Relaxed structures: Im-3m Na(110) on R-3m Pt3Te4(0001)

10 cells of Na(110) on 9 of Pt3Te4(0001), with [1-13] along [10-10]; the film is strained by +1.3% and −0.7% in the plane and −0.2% along its normal. The learned potential PET-MAD placed the film on the substrate, for up to three pairs of terminations. DFT then relaxed up to 6 Å on each side of the interface, with the rest of the substrate held and the rest of the film rigid, and the same atoms of each slab alone.

The interface (Na40Pt27Te36), relaxed in r2SCAN+rVV10:
103
Lattice="0 6.923 0 -17.9864 -3.4615 0 0 0 33.6" pbc="T T F"
Te -14.001 -1.158 6.504
Te -10.004 -1.158 6.504
Te -15.999 2.303 6.504
Te -12.002 2.303 6.504
Te -8.005 2.303 6.504
Te -4.008 2.303 6.504
Te -0.011 2.303 6.504
Te -6.007 5.765 6.504
Te -2.01 5.765 6.504
Pt -15.999 -2.313 7.907
Pt -14.001 1.148 7.907
Pt -10.004 1.148 7.907
Pt -6.007 1.148 7.907
Pt -2.01 1.148 7.907
Pt -12.002 4.61 7.907
Pt -8.005 4.609 7.907
Pt -4.008 4.61 7.907
Pt -0.011 4.609 7.907
Te -15.999 -0.003 9.294
Te -12.002 -0.003 9.294
Te -8.005 -0.003 9.294
Te -4.008 -0.003 9.294
Te -14.001 3.458 9.294
Te -10.004 3.458 9.294
Te -6.007 3.458 9.294
Te -2.01 3.458 9.294
Te -0.011 6.92 9.294
Te -17.983 -1.183 11.96
Te -13.982 -1.156 12.006
Te -6.005 -1.155 11.998
Te -15.978 2.282 11.976
Te -7.997 2.333 12.03
Te -4.008 2.29 11.979
Te -2.004 5.747 11.961
Te -9.992 -1.111 12.065
Te -11.986 2.339 12.052
Pt -15.989 -2.332 13.197
Pt -2.002 1.13 13.181
Pt -13.987 1.153 13.235
Pt -6.001 1.152 13.227
Pt -4 4.601 13.196
Pt -0.007 4.588 13.177
Pt -11.99 -2.273 13.274
Pt -9.989 1.199 13.285
Pt -7.994 4.639 13.262
Pt -16.012 -0.026 14.649
Pt -2.001 3.431 14.641
Pt -0.011 6.884 14.64
Pt -11.997 0.044 14.737
Pt -7.984 0.022 14.728
Pt -3.987 -0.021 14.658
Pt -14.007 3.468 14.694
Pt -9.987 3.516 14.749
Pt -5.981 3.457 14.687
Te -14.015 -1.133 15.903
Te -16.008 2.269 15.887
Te -3.982 2.279 15.899
Te -0.018 2.257 15.876
Te -2 5.727 15.888
Te -5.972 5.763 15.918
Te -9.996 -1.081 16.013
Te -7.979 2.341 15.953
Te -12 2.38 15.975
Na -16.07 -0.459 18.122
Na -3.905 -0.027 18.07
Na -7.655 0.146 18.134
Na -1.955 3.386 18.059
Na -5.798 3.492 18.088
Na -0.004 6.759 18.057
Na -12.352 -2.002 18.24
Na -14.183 2.289 18.306
Na -9.277 3.871 18.287
Na -10.936 0.902 18.409
Na -15.443 -2.93 21.212
Na -13.593 0.05 21.233
Na -17.228 0.92 21.226
Na -1.047 1.257 21.23
Na -4.621 1.834 21.224
Na -2.831 5.019 21.233
Na -6.412 5.553 21.224
Na -9.987 -0.775 21.321
Na -8.211 2.359 21.277
Na -11.82 3.114 21.32
Na -12.731 -1.834 24.229
Na -16.328 -1.142 24.229
Na -3.738 -0.103 24.229
Na -7.335 0.589 24.229
Na -10.932 1.281 24.229
Na -14.53 1.974 24.229
Na -1.939 3.012 24.229
Na -5.537 3.704 24.229
Na -9.134 4.397 24.229
Na -0.141 6.128 24.229
Na -10.033 -0.618 27.18
Na -13.63 0.074 27.18
Na -17.227 0.766 27.18
Na -1.04 1.112 27.18
Na -4.637 1.805 27.18
Na -8.234 2.497 27.18
Na -11.832 3.189 27.18
Na -15.429 3.882 27.18
Na -2.838 4.92 27.18
Na -6.436 5.612 27.18

The strained slab of Im-3m Na(110) alone (Na40), relaxed in r2SCAN+rVV10:
40
Lattice="0 6.923 0 -17.9864 -3.4615 0 0 0 22.4" pbc="T T F"
Na -12.74 -1.829 6.773
Na -16.337 -1.136 6.773
Na -3.747 -0.098 6.773
Na -7.344 0.595 6.773
Na -10.941 1.287 6.773
Na -14.538 1.979 6.773
Na -1.948 3.018 6.773
Na -5.545 3.71 6.773
Na -9.142 4.402 6.773
Na -0.149 6.133 6.773
Na -10.042 -0.617 9.727
Na -13.639 0.075 9.727
Na -17.236 0.767 9.727
Na -1.048 1.114 9.727
Na -4.646 1.806 9.727
Na -8.243 2.498 9.727
Na -11.84 3.191 9.727
Na -15.438 3.883 9.727
Na -2.847 4.921 9.727
Na -6.444 5.614 9.727
Na -12.739 -1.834 12.676
Na -16.336 -1.142 12.676
Na -3.745 -0.103 12.676
Na -7.343 0.589 12.676
Na -10.94 1.281 12.676
Na -14.537 1.974 12.676
Na -1.947 3.012 12.676
Na -5.544 3.704 12.676
Na -9.141 4.397 12.676
Na -0.148 6.128 12.676
Na -10.04 -0.618 15.627
Na -13.638 0.074 15.627
Na -17.235 0.766 15.627
Na -1.047 1.112 15.627
Na -4.645 1.805 15.627
Na -8.242 2.497 15.627
Na -11.839 3.189 15.627
Na -15.436 3.882 15.627
Na -2.846 4.92 15.627
Na -6.443 5.612 15.627

The interface (Na40Pt27Te36), relaxed in r2SCAN+rVV10:
103
Lattice="0 6.923 0 -17.9864 -3.4615 0 0 0 33.6" pbc="T T F"
Te -13.988 -1.156 6.54
Te -9.991 -1.156 6.54
Te -15.986 2.305 6.54
Te -11.989 2.305 6.54
Te -7.992 2.305 6.54
Te -3.995 2.305 6.54
Te 0.002 2.305 6.54
Te -5.994 5.767 6.54
Te -1.997 5.767 6.54
Pt -15.986 -2.31 7.743
Pt -17.984 1.151 7.743
Pt -13.987 1.151 7.743
Pt -9.99 1.151 7.743
Pt -5.993 1.151 7.743
Pt -1.996 1.151 7.743
Pt -11.989 4.613 7.743
Pt -7.992 4.613 7.743
Pt -3.995 4.613 7.743
Pt -15.984 -0.001 9.216
Pt -11.987 -0.001 9.216
Pt -7.99 -0.001 9.216
Pt -3.993 -0.001 9.216
Pt -17.983 3.46 9.216
Pt -13.986 3.46 9.216
Pt -9.989 3.46 9.216
Pt -5.992 3.46 9.216
Pt -1.995 3.46 9.216
Te -17.982 -1.153 10.445
Te -13.985 -1.153 10.445
Te -9.988 -1.153 10.445
Te -5.991 -1.153 10.445
Te -15.983 2.308 10.445
Te -11.986 2.308 10.445
Te -7.989 2.308 10.445
Te -3.992 2.308 10.445
Te -1.994 5.77 10.445
Te -10 1.133 12.991
Te -6 1.135 12.982
Te -14.007 1.159 13.041
Te -1.987 1.17 13.024
Te -12.003 4.605 13.01
Te -8.001 4.592 12.983
Te -3.994 4.612 12.994
Te -16 -2.288 13.063
Te -17.983 1.175 13.055
Pt -11.991 -0.009 14.418
Pt -7.998 -0.024 14.394
Pt -4.007 0.001 14.395
Pt -9.994 3.443 14.401
Pt -6.003 3.444 14.388
Pt -13.993 3.468 14.449
Pt -2.008 3.485 14.429
Pt -15.993 0.026 14.476
Pt -0.008 0.035 14.463
Te -9.987 -1.176 15.817
Te -11.977 2.298 15.83
Te -7.998 2.276 15.803
Te -4.005 2.303 15.793
Te -5.997 5.739 15.8
Te -2.02 5.812 15.835
Te -13.976 -1.14 15.859
Te -16.001 2.355 15.906
Te -0.023 2.37 15.915
Na -7.963 -0.138 18.046
Na -11.853 0.003 18.07
Na -6.026 3.091 18.078
Na -9.923 3.405 18.055
Na -13.719 3.547 18.098
Na -15.486 0.283 18.191
Na -2.314 1.799 18.309
Na -4.126 5.966 18.256
Na -17.091 -2.789 18.355
Na -0.714 4.663 18.365
Na -10.733 -1.782 21.192
Na -14.324 -1.254 21.2
Na -5.35 0.705 21.174
Na -8.947 1.388 21.195
Na -12.528 1.948 21.186
Na -3.528 3.726 21.192
Na -7.143 4.527 21.182
Na -17.911 -0.587 21.282
Na -1.723 -0.173 21.262
Na -16.108 2.499 21.259
Na -17.033 -2.371 24.215
Na -8.04 -0.641 24.215
Na -11.637 0.052 24.215
Na -15.235 0.744 24.215
Na -2.644 1.782 24.215
Na -6.241 2.475 24.215
Na -9.839 3.167 24.215
Na -13.436 3.859 24.215
Na -0.845 4.898 24.215
Na -4.443 5.59 24.215
Na -10.738 -1.848 27.166
Na -14.335 -1.156 27.166
Na -17.932 -0.464 27.166
Na -1.745 -0.117 27.166
Na -5.342 0.575 27.166
Na -8.939 1.267 27.166
Na -12.536 1.96 27.166
Na -16.134 2.652 27.166
Na -3.543 3.69 27.166
Na -7.14 4.383 27.166
